Relaxed surfaces of Gd (P63/mmc)

Miller indices refer to the conventional cell with roughly a = 3.6 Å, c = 5.8 Å. A slab's termination, or an adsorbate's site, needn't be the most stable one. Unless it was free, the lattice is the bulk crystal's, which may come from another functional.

A (10-11) slab (Gd12, net moment 96.8 μB), relaxed in r2SCAN:
12
Lattice="3.6393 0 0 1.8197 6.6962 0 0 0 29.7475" pbc="T T F"
Gd 3.639 2.913 7.754
Gd 1.82 5.948 8.161
Gd 1.82 1.448 10.475
Gd 3.639 4.559 10.911
Gd 1.82 6.64 13.261
Gd 1.82 3.055 13.71
Gd 3.639 5.166 16.038
Gd 3.639 1.581 16.486
Gd 1.82 3.661 18.837
Gd 1.82 0.076 19.272
Gd 3.639 2.273 21.586
Gd 1.82 5.308 21.994

A (0001) slab (Gd6, net moment 49 μB), relaxed in r2SCAN:
6
Lattice="3.6393 0 0 -1.8197 3.1518 0 0 0 30.1502" pbc="T T F"
Gd 1.82 1.051 7.75
Gd 0 2.101 10.613
Gd 1.82 1.051 13.611
Gd 0 2.101 16.539
Gd 1.82 1.051 19.537
Gd 0 2.101 22.401

A (10-10) slab (Gd10, net moment 81 μB), relaxed in r2SCAN:
10
Lattice="3.6393 0 0 0 5.9081 0 0 0 29.0376" pbc="T T F"
Gd 1.82 4.431 7.818
Gd 0 1.477 8.775
Gd 0 4.431 10.857
Gd 1.82 1.477 11.882
Gd 1.82 4.431 13.996
Gd 0 1.477 15.042
Gd 0 4.431 17.156
Gd 1.82 1.477 18.18
Gd 1.82 4.431 20.263
Gd 0 1.477 21.22

A (20-21) slab (Gd14, net moment 114.6 μB), relaxed in r2SCAN:
14
Lattice="3.6393 0 0 1.8197 12.2293 0 0 0 24.7697" pbc="T T F"
Gd 1.82 1.027 7.817
Gd 1.82 10.303 8.028
Gd 1.82 6.832 9.193
Gd 3.639 3.729 9.513
Gd 3.639 0.36 10.769
Gd 3.639 9.463 10.975
Gd 3.639 6.064 12.199
Gd 1.82 2.916 12.571
Gd 3.639 11.746 13.794
Gd 1.82 8.62 14.001
Gd 1.82 5.251 15.256
Gd 3.639 2.149 15.577
Gd 1.82 10.907 16.742
Gd 3.639 7.953 16.953

A (10-12) slab (Gd14, net moment 114 μB), relaxed in r2SCAN:
14
Lattice="3.6393 0 0 0 8.6394 0 0 0 29.0305" pbc="T T F"
Gd 1.82 0.156 7.838
Gd 1.82 3.724 8.483
Gd 0 6.54 9.78
Gd 0 1.504 10.563
Gd 1.82 4.276 12.008
Gd 1.82 7.842 12.705
Gd 0 1.979 14.138
Gd 0 5.542 14.893
Gd 1.82 8.319 16.325
Gd 1.82 3.246 17.022
Gd 0 6.018 18.468
Gd 0 0.982 19.25
Gd 1.82 3.798 20.547
Gd 1.82 7.366 21.192

A (20-23) slab (Gd18, net moment 147.5 μB), relaxed in r2SCAN with the first 6 atoms held:
18
Lattice="3.6393 0 0 1.8197 15.1336 0 0 0 25.4286" pbc="T T F"
Gd 1.82 5.11 11.381
Gd 1.82 8.729 11.586
Gd 3.639 11.692 12.612
Gd 1.82 0.178 12.817
Gd 3.639 3.141 13.842
Gd 3.639 6.76 14.047
Gd 1.82 0.431 7.873
Gd 1.82 4.03 8.013
Gd 3.639 6.974 8.921
Gd 3.639 10.68 9.165
Gd 1.82 13.61 10.111
Gd 3.639 2.139 10.395
Gd 1.82 9.731 15.033
Gd 1.82 13.393 15.318
Gd 1.82 1.19 16.263
Gd 1.82 4.896 16.507
Gd 3.639 7.84 17.415
Gd 3.639 11.439 17.556
